Relaxed structures: amorphous Zr64Al17Hf14La5 oxynitride with 38% N

A learned potential made each cell by melting and quenching, and DFT then relaxed it at 0 K.

A cell of the glass, with its volume free (Al7Hf5La2N23O37Zr24), relaxed in r2SCAN+rVV10:
98
Lattice="10.9201 0 0 0 10.9201 0 0 0 10.9201" pbc="T T T"
N 3.95 10.074 0.005
N 5.791 1.99 0.097
O 6.737 9.437 0.158
O 0.635 0.021 0.3
Hf 5.348 5.561 0.37
N 4.285 7.335 0.539
O 3.414 4.767 0.573
Hf 10.179 5.095 0.904
Zr 8.214 7.685 0.947
N 8.819 0.962 1.011
Zr 2.013 3.364 1.104
O 9.354 9.355 1.051
O 8.644 3.842 1.295
Hf 5.121 8.952 1.439
Zr 2.399 6.508 1.494
O 5.881 4.47 1.97
N 1.011 5.042 2.053
O 5.747 0.026 2.24
Zr 10.805 0.673 2.163
Zr 5.293 2.027 2.21
N 9.18 6.369 2.318
Zr 7.874 10.429 2.41
N 3.407 2.577 2.472
N 6.978 8.381 2.454
O 0.818 2.309 2.582
O 1.048 7.798 2.703
O 3.738 9.222 2.936
Zr 7.77 4.644 3.01
N 3.258 6.023 3.447
O 6.714 2.738 3.511
Al 10.479 7.088 3.543
Al 2.056 9.026 3.501
N 9.4 0.243 3.624
N 1.194 10.629 3.583
Al 1.62 5.116 3.89
Zr 2.292 1.736 4.11
O 6.922 5.879 4.337
O 8.981 3.908 4.381
La 4.677 4.23 4.412
Zr 5.017 10.204 4.407
O 7.008 10.37 4.407
Zr 7.426 7.835 4.501
Al 10.52 9.985 4.529
N 4.337 1.328 4.621
N 9.619 8.341 4.589
O 0.167 5.803 4.693
Al 3.883 7.143 4.772
N 2.224 3.707 4.938
N 5.401 8.175 5.041
O 2.494 8.239 5.06
La 8.156 1.756 5.156
O 4.284 5.847 5.945
Zr 9.789 4.609 6.112
N 10.586 2.649 6.207
N 0.332 9.929 6.239
O 7.707 8.448 6.505
N 4.212 10.084 6.457
Hf 4.296 1.192 6.734
N 2.131 1.368 6.75
O 8.929 0.204 6.85
O 6.413 1.402 6.869
Zr 1.867 3.442 6.925
Zr 2.24 9.239 6.867
O 8.029 4.356 6.999
Zr 9.734 8.518 6.969
Zr 0.032 0.894 7.109
Zr 5.67 8.499 7.131
O 4.028 3.303 7.447
O 9.505 6.433 7.518
O 0.843 7.72 7.526
Al 7.474 0.335 7.779
Zr 4.369 5.677 7.923
O 6.35 6.609 7.865
O 0.09 4.286 8.061
N 3.87 7.744 8.113
O 2.375 5.204 8.216
O 6.368 10.001 8.348
Zr 7.881 5.538 8.636
Zr 0.622 6.276 8.846
O 4.329 0.942 8.882
O 9.518 9.288 8.879
O 2.036 9.833 8.868
O 10.587 1.387 9.092
Al 10.376 3.152 9.268
O 7.852 0.815 9.462
O 8.665 3.603 9.467
N 5.469 4.665 9.468
Zr 4.34 2.915 9.568
Hf 3.119 8.276 9.894
Zr 5.762 10.912 10.103
Zr 2.408 0.369 10.178
O 9.775 6.131 10.152
N 2.525 2.383 10.266
Zr 9.638 10.658 10.302
N 1.594 7.088 10.5
O 7.179 6.359 10.738
O 0.168 3.577 10.808
Zr 7.837 2.431 10.908

A cell of the glass, with its volume free (Al6Hf6La2N24O40Zr26), relaxed in r2SCAN+rVV10:
104
Lattice="11.1182 0 0 0 11.1182 0 0 0 11.1182" pbc="T T T"
Zr 3.775 4.436 0.072
O 5.476 8.648 0.147
N 10.264 10.763 0.128
O 1.799 1.291 0.533
O 2.013 5.658 0.548
Zr 0.12 6.478 0.461
N 5.8 0.682 0.622
O 9.723 7.928 0.642
O 10.284 2.291 0.867
Zr 3.701 0.731 1.289
O 7.715 10.101 1.514
Zr 0.197 0.67 1.588
O 2.817 10.078 1.631
O 7.149 7.013 1.688
O 1.404 7.787 1.743
O 8.301 4.241 1.862
O 3.678 4.392 2.048
Zr 8.519 8.416 2.272
Hf 10.206 3.689 2.403
N 11.096 5.563 2.408
Hf 6.66 0.526 2.506
O 3.881 7.186 2.48
Zr 2.269 5.852 2.635
Al 1.779 9.182 2.696
O 5.784 2.455 2.819
O 0.24 10.096 2.869
N 2.907 1.553 3.158
Zr 5.68 7.081 3.247
N 10.855 1.854 3.423
O 8.087 1.533 3.489
Zr 4.062 3.279 3.708
Zr 7.262 3.654 3.68
N 5.286 10.771 3.686
O 7.108 8.614 3.774
Al 10.842 6.611 3.889
N 5.661 5.113 4.024
O 9.717 7.941 4.002
N 9.303 3.933 4.199
N 2.227 4.216 4.246
O 1.45 6.882 4.328
N 2.382 9.505 4.369
Hf 3.516 0.176 4.644
Al 9.432 1.308 4.576
Zr 1.266 2.367 4.632
Zr 0.301 9.99 4.986
O 9.492 10.723 5.144
N 5.135 7.7 5.286
Zr 6.174 9.58 5.321
O 4.212 2.071 5.489
O 10.509 5.91 5.5
N 1.304 0.559 5.623
O 7.283 3.252 5.657
Al 5.026 5.786 5.65
Zr 3.089 8.234 5.815
Zr 1.311 5.304 5.935
O 3.27 6.129 6.013
Zr 9.319 3.998 6.133
O 4.252 10.107 6.23
O 6.64 0.509 6.339
O 9.426 1.754 6.38
O 0.455 8.478 6.351
N 0.445 3.42 6.55
Hf 9.349 7.511 6.465
N 7.79 9.003 6.785
Zr 5.739 2.469 6.865
N 8.387 5.778 6.907
N 5.256 4.608 7.038
Zr 8.364 11.061 7.256
Zr 0.286 1.21 7.446
N 1.2 5.989 7.906
N 2.747 8.543 7.989
O 2.24 0.673 8.073
Al 0.886 7.832 8.125
Hf 6.935 5.185 8.166
O 10.117 7.889 8.252
Al 6.85 8.489 8.321
Zr 3.748 10.36 8.282
O 7.151 3.132 8.391
La 3.658 5.953 8.374
N 10.164 10.892 8.407
O 4.811 1.677 8.566
N 5.928 6.97 8.654
O 5.685 9.794 8.737
Zr 0.591 4.263 8.978
O 7.692 0.403 9.273
N 0.297 2.176 9.276
N 2.542 3.91 9.495
Zr 2.453 1.8 9.743
O 7.931 8.774 9.794
O 7.947 5.894 9.932
O 0.725 8.101 10.028
Hf 9.98 9.107 9.977
Zr 9.648 1.187 10.117
Zr 6.042 2.328 10.139
O 3.476 10.834 10.261
N 5.901 4.396 10.629
N 10.445 4.864 10.568
O 4.194 6.416 10.673
Zr 6.21 6.744 10.72
Zr 6.571 10.216 10.659
O 8.036 2.399 10.767
Zr 8.465 4.318 10.996
O 4.035 2.381 11.098
La 3.045 8.435 11.1

A cell of the glass, with its volume free (Al7Hf5La2N23O37Zr24), relaxed in r2SCAN+rVV10:
98
Lattice="10.9699 0 0 0 10.9699 0 0 0 10.9699" pbc="T T T"
O 1.33 6.558 0.143
O 3.353 2.812 0.279
Zr 6.757 6.699 0.267
Zr 10.566 4.76 0.449
Zr 8.893 9.628 0.445
Al 8.555 2.446 0.461
N 6.578 2.722 0.498
O 5.117 0.137 0.633
Zr 2.77 4.87 0.685
Zr 1.148 1.947 0.859
O 8.709 0.731 0.989
N 4.985 5.1 1.051
Al 4.12 1.486 1.197
O 3.21 8.734 1.272
Al 1.87 7.623 1.533
Al 4.763 9.519 1.487
O 8.912 3.789 1.634
O 2.625 0.715 1.702
N 1.2 3.831 1.732
N 6.022 8.133 1.675
O 7.317 5.723 1.995
O 0.165 0.877 2.258
Zr 6.399 3.876 2.253
N 2.654 6.178 2.411
N 10.627 6.17 2.42
O 1.003 8.768 2.61
O 4.768 2.275 2.661
Zr 4.64 6.477 2.729
N 8.979 9.425 2.689
Zr 9.358 0.502 3.013
N 4.423 10.244 3.233
Zr 2.376 10.276 3.223
O 7.596 1.529 3.313
Zr 9.064 5.104 3.287
Zr 1.256 4.928 3.519
Zr 10.247 7.946 3.526
Zr 7.116 8.398 3.496
Hf 5.825 0.703 3.797
N 5.005 4.781 3.898
Al 4.244 3.11 4.219
O 7.437 4.167 4.194
N 8.446 6.912 4.248
N 5.548 7.425 4.413
N 10.489 4.105 4.577
N 2.46 3.472 4.668
O 1.767 0.493 4.811
O 9.95 1.188 4.844
O 6.663 10.045 4.779
O 2.817 8.822 4.979
N 5.425 2.022 5.208
Zr 0.689 2.289 5.34
Zr 6.428 5.75 5.282
O 1.663 6.127 5.286
O 10.803 8.1 5.45
La 8.104 2.487 5.642
Zr 4.805 9.229 5.625
Zr 3.004 4.815 6.289
Hf 1.641 7.96 6.301
La 10.256 5.569 6.545
Al 2.193 0.197 6.584
O 5.004 5.354 6.705
N 3.982 10.852 6.674
O 7.939 5.19 6.764
N 5.65 8.128 7.145
Hf 5.096 1.545 7.231
N 1.205 1.697 7.241
O 3.696 3.055 7.245
O 1.305 9.768 7.245
O 9.69 3.184 7.413
O 6.796 2.786 7.53
N 1.414 4.514 7.564
O 2.922 6.919 7.585
O 9.607 0.22 7.914
O 6.387 0.105 8.14
N 0.176 7.351 8.257
O 8.682 8.273 8.285
Zr 10.518 9.439 8.262
Zr 4.935 6.566 8.383
Zr 7.953 4.153 8.539
Hf 6.835 9.124 8.514
Zr 10.345 1.815 8.747
Zr 2.306 2.921 8.712
Zr 1.624 6.008 9.029
O 4.854 1.999 9.322
Al 9.518 7.038 9.359
N 6.466 5.288 9.467
O 8.308 2.183 9.613
N 3.595 5.156 9.568
N 9.591 5.229 9.569
O 1.239 1.465 9.805
O 5.768 7.861 9.782
Zr 6.555 0.895 10.11
O 1.26 4.202 10.158
O 10.509 9.67 10.212
Hf 5.194 3.872 10.251
N 7.315 10.005 10.343
O 10.305 2.674 10.916
O 8.68 7.507 10.911

A cell of the glass, with its volume free (Al6Hf6La2N24O38Zr25), relaxed in r2SCAN+rVV10:
101
Lattice="10.9777 0 0 0 10.9777 0 0 0 10.9777" pbc="T T T"
O 1.615 8.539 0.031
Hf 0.762 4.555 0.145
N 2.585 0.276 0.192
Zr 5.383 4.687 0.229
Zr 3.2 7.129 0.2
Al 8.767 9.929 0.177
N 8.243 0.778 0.454
O 5.256 6.883 0.544
Al 0.904 10.267 0.492
Al 9.909 1.726 0.553
Zr 8.565 4.826 0.575
Zr 3.074 2.355 0.677
O 4.166 9.078 0.681
N 10.324 9.279 0.972
N 10.872 6.3 1.167
N 7.256 9.2 1.207
O 5.316 0.578 1.376
O 6.784 5.087 1.798
O 1.639 3.765 1.937
O 4.332 3.852 1.95
Zr 3.563 10.617 2.086
Hf 7.106 0.133 2.161
N 2.871 7.01 2.238
O 1.512 9.936 2.218
Zr 0.821 7.729 2.275
N 10.538 1.599 2.405
O 9.341 4.311 2.519
O 2.97 1.486 2.67
Zr 2.823 5.121 2.996
N 7.098 2.006 3.136
La 5.265 7.714 3.116
Zr 6.06 3.778 3.236
Hf 10.826 10.614 3.245
O 8.814 10.618 3.543
Zr 1.255 2.263 3.63
Zr 9.055 2.617 3.704
Al 10.383 5.147 3.677
O 3.845 9.451 3.709
O 0.918 6.12 3.825
O 10.711 8.606 3.837
O 4.62 5.446 4.033
O 6.384 10.367 4.027
O 7.588 4.282 4.498
N 1.006 0.525 4.623
O 9.42 6.306 4.612
N 10.759 3.558 4.686
O 2.474 3.864 4.736
O 7.052 7.624 4.79
O 5.182 2.756 4.859
Zr 8.117 9.333 4.93
Zr 6.393 1.128 5.158
O 8.346 1.793 5.532
Hf 10.829 7.498 5.545
Zr 7.711 5.81 5.759
La 2.783 10.203 5.811
Zr 4.243 4.29 5.905
O 1.626 8.145 6.208
Zr 1.003 4.07 6.338
O 9.662 8.998 6.333
O 4.888 0.37 6.357
O 7.448 10.445 6.432
N 5.841 5.502 6.599
N 0.135 5.857 6.866
O 4.57 8.748 6.931
N 3.008 5.48 7.268
Hf 8.92 2 7.426
O 8.264 4.176 7.363
O 8.637 6.735 7.398
O 2.112 2.764 7.46
O 4.721 3.179 7.522
Zr 5.843 10.107 7.617
Zr 4.775 6.768 7.814
N 10.224 0.53 7.904
O 10.596 3.259 7.858
Zr 1.588 6.991 8.016
Al 9.947 9.703 8.054
O 2.261 10.928 8.237
Zr 6.436 3.939 8.336
N 7.087 1.769 8.354
Hf 9.852 5.181 8.412
O 0.245 8.528 8.605
Zr 0.92 1.466 8.752
O 6.358 7.961 8.752
Zr 3.295 3.875 8.932
Al 8.065 7.534 8.856
O 3.29 7.843 9.128
N 5.088 5.328 9.243
N 0.626 5.898 9.506
N 8.779 9.119 9.455
N 5.334 10.497 9.596
Zr 3.286 10.052 9.736
N 8.789 6.285 10.012
N 1.788 2.936 10.137
Zr 6.435 1.545 10.275
N 4.598 2.742 10.323
N 7.082 3.715 10.458
Zr 10.484 7.667 10.475
O 0.04 0.647 10.607
Zr 6.002 8.729 10.756
N 9.991 3.5 10.858
O 3.018 5.135 10.92

A cell of the glass, with its volume free (Al7Hf5La2N23O39Zr25), relaxed in r2SCAN+rVV10:
101
Lattice="10.8276 0 0 0 10.8276 0 0 0 10.8276" pbc="T T T"
N 3.351 3.916 0.156
O 5.662 8.853 0.169
Zr 6.756 10.61 0.221
O 9.788 8.596 0.425
O 8.555 0.628 0.537
O 4.041 6.683 0.633
Zr 10.09 6.197 0.809
N 2.903 9.797 0.789
Hf 9.897 2.254 0.912
O 9.142 4.104 0.971
O 1.415 7.374 1
O 0.349 10.696 0.993
Zr 6.171 7.04 1.083
N 1.038 2.786 1.325
Zr 5.003 2.946 1.302
Hf 2.095 0.856 1.673
O 5.858 5.049 1.69
Zr 2.106 4.669 1.896
N 8.132 6.58 1.892
Hf 9.448 10.112 1.953
Zr 3.209 8.048 2.082
O 7.364 9.719 2.104
O 3.907 1.51 2.405
O 6.691 2.508 2.432
Zr 7.644 4.345 2.497
N 10.763 6.015 2.704
O 9.63 1.185 2.783
N 3.827 3.978 2.836
N 5.269 7.677 2.91
N 2.644 6.337 3.307
Al 6.652 8.824 3.451
N 1.572 1.105 3.599
Zr 4.733 5.673 3.635
Zr 9.185 7.047 3.643
N 9.74 9.047 3.694
O 9.05 3.53 3.832
O 3.053 9.196 3.843
N 1.257 3.808 4.098
Zr 2.996 2.611 4.212
Zr 10.681 2.189 4.293
N 6.742 4.816 4.374
Hf 1.069 5.759 4.507
O 5.923 9.999 4.511
La 6.635 1.399 4.625
O 7.44 7.773 4.69
Zr 1.992 10.484 5.081
O 9.883 5.983 5.357
Zr 4.613 8.517 5.354
O 0.108 0.552 5.597
Zr 8.503 4.368 5.666
N 4.583 6.437 5.684
Zr 9.8 9.704 5.683
N 3.093 1.272 5.886
N 3.599 3.976 5.996
O 0.804 8.901 6
O 8.367 0.424 6.081
O 9.951 2.948 6.189
Zr 5.657 4.612 6.325
O 7.055 2.998 6.377
O 1.614 6.34 6.484
Al 7.403 7.471 6.473
N 3.341 9.52 6.563
O 5.735 0.688 6.834
Al 3.21 5.662 6.91
N 7.463 5.737 7.051
N 6.013 8.545 7.1
N 8.736 8.602 7.121
Al 4.052 0.302 7.227
Al 2.816 2.714 7.164
Zr 7.208 10.289 7.49
Zr 1.936 8.337 7.614
Zr 9.402 1.89 7.889
O 1.259 2.157 7.99
La 10.81 5.534 8.188
O 3.882 1.839 8.311
N 5.376 4.351 8.377
O 2.461 4.468 8.361
N 3.529 7.012 8.407
O 10.162 10.77 8.39
O 9.007 3.843 8.482
O 7.587 1.27 8.679
Zr 5.79 2.283 8.943
Zr 5.166 8.249 8.925
O 4.528 10.195 8.852
Al 0.891 0.684 9.014
N 0.413 7.796 8.989
O 1.867 10.004 8.971
Zr 7.394 5.025 9.063
Hf 9.299 8.47 9.117
O 7.488 9.515 9.412
O 8.874 6.508 9.584
Zr 4.095 5.405 9.733
O 10.54 1.998 9.832
O 6.066 6.507 9.828
Zr 1.678 3.213 9.998
Al 3.682 0.065 10.255
O 2.25 1.209 10.307
O 6.567 3.514 10.417
O 0.563 4.988 10.439
N 5.216 1.148 10.736
Zr 1.098 8.979 10.765

A cell of the glass, with its volume free (Al7Hf5La2N23O37Zr24), relaxed in r2SCAN+rVV10:
98
Lattice="10.8751 0 0 0 10.8751 0 0 0 10.8751" pbc="T T T"
Hf 1.637 10.572 0.093
Hf 9.448 2.531 0.164
Zr 10.214 8.552 0.239
N 8.493 4.442 0.306
O 4.908 7.06 0.461
N 7.725 1.659 0.809
La 6.77 8.011 1.148
O 2.55 1.226 1.156
Zr 6.591 3.57 1.222
Zr 3.846 5.511 1.207
O 3.074 9.213 1.483
O 6.152 10.256 1.475
Zr 4.206 0.127 1.646
O 10.569 1.476 1.59
O 0.534 9.877 1.646
Zr 1.32 2.802 1.689
O 8.927 9.304 1.887
Zr 9.46 5.263 2.005
O 10.735 7.252 1.995
O 3.034 3.872 2.125
Al 6.931 0.807 2.192
N 5.398 1.9 2.174
O 5.507 4.882 2.264
O 8.29 3.744 2.8
O 0.255 4.345 2.767
N 2.908 6.572 2.8
N 8.291 6.678 2.839
Zr 1.623 8.257 2.762
Zr 10.07 0.011 2.927
Al 9.427 8.102 3.224
O 5.695 7.718 3.293
O 3.684 0.235 3.501
O 8.09 0.587 3.527
Zr 4.146 2.688 3.646
O 2.004 2.476 3.813
Zr 1.822 5.025 3.949
N 10.781 9.175 4.047
Al 7.15 7.117 4.192
O 10.352 1.401 4.456
Zr 8.539 2.732 4.517
Zr 4.261 7.045 4.472
O 2.683 8.69 4.533
O 8.089 8.617 4.573
O 6.165 3.03 4.756
N 3.811 4.823 4.859
N 0.922 6.618 4.983
O 5.996 0.031 5.189
Zr 3.894 10.337 5.37
O 3.883 1.779 5.498
Al 5.556 4.533 5.495
N 6.347 6.133 5.479
Zr 7.844 10.39 5.547
Zr 1.226 1.779 5.665
O 1.259 3.96 5.734
N 9.193 4.08 5.786
Zr 0.827 8.656 5.829
O 4.789 8.52 5.886
O 7.889 1.591 6.235
N 1.931 10.619 6.43
Zr 10.732 5.446 6.509
Zr 5.684 1.755 6.621
O 9.004 6.696 6.631
O 9.956 9.669 6.788
Hf 3.077 4.127 6.891
Al 7.381 6.046 7.007
N 10.691 2.035 7.18
N 5.114 3.89 7.183
N 4.752 0.008 7.492
O 7.474 9.879 7.477
Zr 8.747 3.079 7.635
O 0.314 7.464 7.611
N 2.553 2.351 7.697
Zr 5.471 8.84 7.851
O 7.048 7.478 8.021
Zr 8.995 8.229 8.048
Hf 2.842 0.437 8.197
N 1.858 5.065 8.153
Zr 10.344 0.338 8.267
N 7.515 4.799 8.366
O 3.681 8.041 8.389
O 6.566 2.189 8.488
N 10.205 4.582 8.488
Hf 0.875 3.133 8.82
Al 5.989 3.888 8.804
N 9.13 1.688 9.257
Zr 0.917 6.434 9.341
N 1.057 0.799 9.404
Al 8.835 5.289 9.564
O 9.225 9.717 9.638
La 7.079 0.302 9.796
N 9.546 6.977 9.938
O 5.733 9.081 9.884
O 3.479 10.466 10.134
N 1.201 8.581 10.245
Zr 3.575 8.241 10.329
O 5.422 4.018 10.478
O 2.559 6.336 10.638
N 0.588 3.524 10.84
